Relaxed structures: P63/mmc Ti(0001) on I4/mmm Ba4As2O(101)

12 cells of Ti(0001) on 2 of Ba4As2O(101), with [1-100] along [010]; the film is strained by +2.3% and +1.2% in the plane and −1.1% along its normal. The learned potential PET-MAD placed the film on the substrate, for up to three pairs of terminations. DFT then relaxed up to 6 Å on each side of the interface, with the rest of the substrate held and the rest of the film rigid, and the same atoms of each slab alone.

The interface (As20Ba40O10Ti60), relaxed in r2SCAN+rVV10:
130
Lattice="5.1361 0 0 0 17.9909 0 0 0 48" pbc="T T F"
Ba 2.564 6.995 6.823
Ba 5.132 15.99 6.823
O 5.131 7.694 7.011
O 2.563 16.689 7.011
Ba 2.561 0.966 8.065
Ba 5.129 9.962 8.065
As 2.571 4.229 8.835
As 0.003 13.225 8.835
Ba 0.002 6.248 9.176
Ba 2.571 15.243 9.176
As 2.562 8.772 9.891
As 5.13 17.768 9.891
Ba 0 2.93 10.96
Ba 2.568 11.925 10.96
O 0 5.865 11.753
Ba 2.568 5.865 11.753
Ba 0 14.86 11.753
O 2.568 14.86 11.753
Ba 0 8.759 12.615
Ba 2.568 17.755 12.615
As 2.568 2.888 13.545
As 0 11.883 13.545
Ba 0 5.132 14.214
Ba 2.568 14.127 14.214
As 2.568 7.376 14.882
As 0 16.371 14.882
Ba 0 1.505 15.813
Ba 2.568 10.5 15.813
O 0 4.399 16.675
Ba 2.568 4.399 16.675
Ba 0 13.394 16.675
O 2.568 13.394 16.675
Ba 0 7.293 17.537
Ba 2.568 16.288 17.537
As 2.568 1.422 18.468
As 0 10.417 18.468
Ba 0 3.666 19.136
Ba 2.568 12.661 19.136
As 2.568 5.909 19.804
As 0 14.905 19.804
Ba 0 0.038 20.735
Ba 2.568 9.034 20.735
O 0 2.933 21.597
Ba 2.568 2.933 21.597
Ba 0 11.928 21.597
O 2.568 11.928 21.597
Ba 0 5.827 22.459
Ba 2.568 14.822 22.459
As 0 8.951 23.39
As 2.568 17.946 23.39
Ba 0 2.199 24.058
Ba 2.568 11.195 24.058
As 2.568 4.443 24.727
As 0 13.439 24.727
Ba 0.035 16.546 25.464
Ba 2.481 7.63 25.555
Ba 2.74 1.399 26.48
O 0.179 1.824 26.668
Ba 5.049 10.428 26.651
O 2.478 10.697 26.704
Ba 5.038 4.354 27.073
Ba 2.538 13.262 27.241
As 2.557 16.474 27.656
As 4.934 7.512 27.936
Ba 0.748 0.922 29.214
Ba 2.337 9.669 29.32
Ba 5.057 15.366 29.394
Ba 2.336 6.036 29.505
As 4.864 12.098 30.043
As 3.541 3.013 30.138
Ti 2.055 12.227 31.993
Ti 4.605 4.669 32.15
Ti 4.689 7.629 32.101
Ti 4.798 10.575 32.147
Ti 1.951 3.155 32.177
Ti 1.997 0.165 32.327
Ti 4.604 1.647 32.282
Ti 4.723 13.684 32.272
Ti 2.054 15.203 32.302
Ti 2.133 9.084 32.41
Ti 4.672 16.672 32.442
Ti 2.07 6.188 32.506
Ti 2.944 10.775 34.344
Ti 2.878 1.677 34.424
Ti 0.35 3.208 34.422
Ti 2.933 4.548 34.447
Ti 0.246 6.156 34.432
Ti 0.317 9.079 34.424
Ti 0.443 12.104 34.362
Ti 2.888 13.623 34.366
Ti 0.325 0.221 34.505
Ti 3.026 7.68 34.501
Ti 0.336 15.129 34.511
Ti 2.852 16.662 34.47
Ti 2.074 0.157 36.739
Ti 4.642 1.656 36.739
Ti 2.074 3.155 36.739
Ti 4.642 4.655 36.739
Ti 2.074 6.154 36.739
Ti 4.642 7.653 36.739
Ti 2.074 9.152 36.739
Ti 4.642 10.652 36.739
Ti 2.074 12.151 36.739
Ti 4.642 13.65 36.739
Ti 2.074 15.149 36.739
Ti 4.642 16.649 36.739
Ti 0.332 0.153 39.07
Ti 2.9 1.653 39.07
Ti 0.332 3.152 39.07
Ti 2.9 4.651 39.07
Ti 0.332 6.15 39.07
Ti 2.9 7.649 39.07
Ti 0.332 9.149 39.07
Ti 2.9 10.648 39.07
Ti 0.332 12.147 39.07
Ti 2.9 13.646 39.07
Ti 0.332 15.146 39.07
Ti 2.9 16.645 39.07
Ti 2.058 0.152 41.217
Ti 4.626 1.651 41.217
Ti 2.058 3.151 41.217
Ti 4.626 4.65 41.217
Ti 2.058 6.149 41.217
Ti 4.626 7.648 41.217
Ti 2.058 9.148 41.217
Ti 4.626 10.647 41.217
Ti 2.058 12.146 41.217
Ti 4.626 13.645 41.217
Ti 2.058 15.145 41.217
Ti 4.626 16.644 41.217

The strained slab of P63/mmc Ti(0001) alone (Ti60), relaxed in r2SCAN+rVV10:
60
Lattice="5.1361 0 0 0 17.9909 0 0 0 22.4" pbc="T T F"
Ti 4.719 7.679 6.749
Ti 2.149 12.177 6.749
Ti 4.723 16.674 6.75
Ti 2.149 0.183 6.753
Ti 4.721 1.681 6.758
Ti 2.152 3.181 6.75
Ti 4.719 4.681 6.751
Ti 2.154 6.18 6.755
Ti 2.151 9.177 6.753
Ti 4.721 10.677 6.756
Ti 4.72 13.677 6.754
Ti 2.147 15.175 6.754
Ti 0.416 0.179 8.88
Ti 2.982 1.683 8.878
Ti 0.419 3.184 8.877
Ti 2.986 4.678 8.878
Ti 0.415 6.181 8.876
Ti 2.987 7.681 8.879
Ti 0.416 9.175 8.878
Ti 2.982 10.68 8.877
Ti 0.418 12.178 8.878
Ti 2.984 13.674 8.877
Ti 0.415 15.177 8.88
Ti 2.988 16.674 8.875
Ti 2.158 0.183 11.202
Ti 4.726 1.683 11.202
Ti 2.158 3.182 11.202
Ti 4.726 4.681 11.202
Ti 2.158 6.18 11.202
Ti 4.726 7.68 11.202
Ti 2.158 9.179 11.202
Ti 4.726 10.678 11.202
Ti 2.158 12.177 11.202
Ti 4.726 13.677 11.202
Ti 2.158 15.176 11.202
Ti 4.726 16.675 11.202
Ti 0.416 0.18 13.534
Ti 2.984 1.679 13.534
Ti 0.416 3.178 13.534
Ti 2.984 4.677 13.534
Ti 0.416 6.177 13.534
Ti 2.984 7.676 13.534
Ti 0.416 9.175 13.534
Ti 2.984 10.674 13.534
Ti 0.416 12.174 13.534
Ti 2.984 13.673 13.534
Ti 0.416 15.172 13.534
Ti 2.984 16.671 13.534
Ti 2.143 0.178 15.681
Ti 4.711 1.678 15.681
Ti 2.143 3.177 15.681
Ti 4.711 4.676 15.681
Ti 2.143 6.176 15.681
Ti 4.711 7.675 15.681
Ti 2.143 9.174 15.681
Ti 4.711 10.673 15.681
Ti 2.143 12.172 15.681
Ti 4.711 13.672 15.681
Ti 2.143 15.171 15.681
Ti 4.711 16.67 15.681

The interface (As20Ba40O10Ti60), relaxed in r2SCAN+rVV10:
130
Lattice="5.1361 0 0 0 17.9909 0 0 0 48" pbc="T T F"
Ba 2.559 1.163 6.508
Ba 5.127 10.158 6.508
Ba 5.133 6.144 7.296
Ba 2.565 15.14 7.296
As 2.563 4.04 7.423
As 5.132 13.035 7.423
As 2.559 8.78 8.16
As 5.127 17.775 8.16
Ba 5.13 2.876 9.402
Ba 2.562 11.871 9.402
O 5.132 5.985 9.862
O 2.564 14.981 9.862
Ba 2.564 5.905 10.057
Ba 5.132 14.901 10.057
Ba 5.129 8.682 10.805
Ba 2.561 17.678 10.805
As 2.568 2.888 11.833
As 0 11.883 11.833
Ba 0 5.132 12.501
Ba 2.568 14.127 12.501
As 2.568 7.376 13.17
As 0 16.371 13.17
Ba 0 1.505 14.1
Ba 2.568 10.5 14.1
O 0 4.399 14.962
Ba 2.568 4.399 14.962
Ba 0 13.394 14.962
O 2.568 13.394 14.962
Ba 0 7.293 15.824
Ba 2.568 16.288 15.824
As 2.568 1.422 16.755
As 0 10.417 16.755
Ba 0 3.666 17.423
Ba 2.568 12.661 17.423
As 2.568 5.909 18.092
As 0 14.905 18.092
Ba 0 0.038 19.023
Ba 2.568 9.034 19.023
O 0 2.933 19.885
Ba 2.568 2.933 19.885
Ba 0 11.928 19.885
O 2.568 11.928 19.885
Ba 0 5.827 20.747
Ba 2.568 14.822 20.747
As 0 8.951 21.677
As 2.568 17.946 21.677
Ba 0 2.199 22.346
Ba 2.568 11.195 22.346
As 2.568 4.443 23.014
As 0 13.439 23.014
Ba 2.568 7.568 23.945
Ba 0 16.563 23.945
Ba 2.557 1.439 24.738
Ba 0.027 10.459 24.718
O 5.125 1.104 24.796
O 2.595 10.059 24.805
Ba 5.13 4.552 25.699
Ba 2.563 13.597 25.669
As 2.538 16.622 26.889
As 0.05 7.598 26.967
Ba 2.65 9.765 27.232
Ba 5.11 0.867 27.303
As 0.002 12.292 27.328
As 2.551 3.168 27.48
Ba 2.551 5.963 28.943
Ba 5.082 15.207 28.906
Ba 2.52 0.753 29.766
Ba 0.203 10.613 29.866
O 5.093 17.711 30.125
O 1.532 8.444 31.52
Ti 5.052 17.463 31.94
Ti 2.42 6.943 32.501
Ti 2.443 9.863 32.529
Ti 2.412 12.827 32.507
Ti 4.979 2.329 32.587
Ti 2.439 3.907 32.554
Ti 4.983 5.359 32.601
Ti 5.048 8.353 32.597
Ti 5.053 14.43 32.627
Ti 2.544 15.909 32.559
Ti 4.968 11.457 32.827
Ti 2.492 0.868 32.886
Ti 0.752 3.856 34.731
Ti 3.274 5.423 34.737
Ti 3.273 14.356 34.727
Ti 0.796 16.011 34.688
Ti 0.602 0.889 34.785
Ti 3.313 2.514 34.815
Ti 0.736 6.873 34.762
Ti 3.265 8.394 34.752
Ti 0.723 9.82 34.811
Ti 3.187 11.404 34.804
Ti 0.775 12.965 34.816
Ti 3.397 17.272 34.789
Ti 2.459 0.901 37.066
Ti 5.027 2.4 37.066
Ti 2.459 3.899 37.066
Ti 5.027 5.399 37.066
Ti 2.459 6.898 37.066
Ti 5.027 8.397 37.066
Ti 2.459 9.896 37.066
Ti 5.027 11.396 37.066
Ti 2.459 12.895 37.066
Ti 5.027 14.394 37.066
Ti 2.459 15.893 37.066
Ti 5.027 17.392 37.066
Ti 0.717 0.897 39.398
Ti 3.285 2.396 39.398
Ti 0.717 3.896 39.398
Ti 3.285 5.395 39.398
Ti 0.717 6.894 39.398
Ti 3.285 8.393 39.398
Ti 0.717 9.893 39.398
Ti 3.285 11.392 39.398
Ti 0.717 12.891 39.398
Ti 3.285 14.39 39.398
Ti 0.717 15.89 39.398
Ti 3.285 17.389 39.398
Ti 2.443 0.896 41.545
Ti 5.011 2.395 41.545
Ti 2.443 3.894 41.545
Ti 5.011 5.394 41.545
Ti 2.443 6.893 41.545
Ti 5.011 8.392 41.545
Ti 2.443 9.891 41.545
Ti 5.011 11.391 41.545
Ti 2.443 12.89 41.545
Ti 5.011 14.389 41.545
Ti 2.443 15.889 41.545
Ti 5.011 17.388 41.545
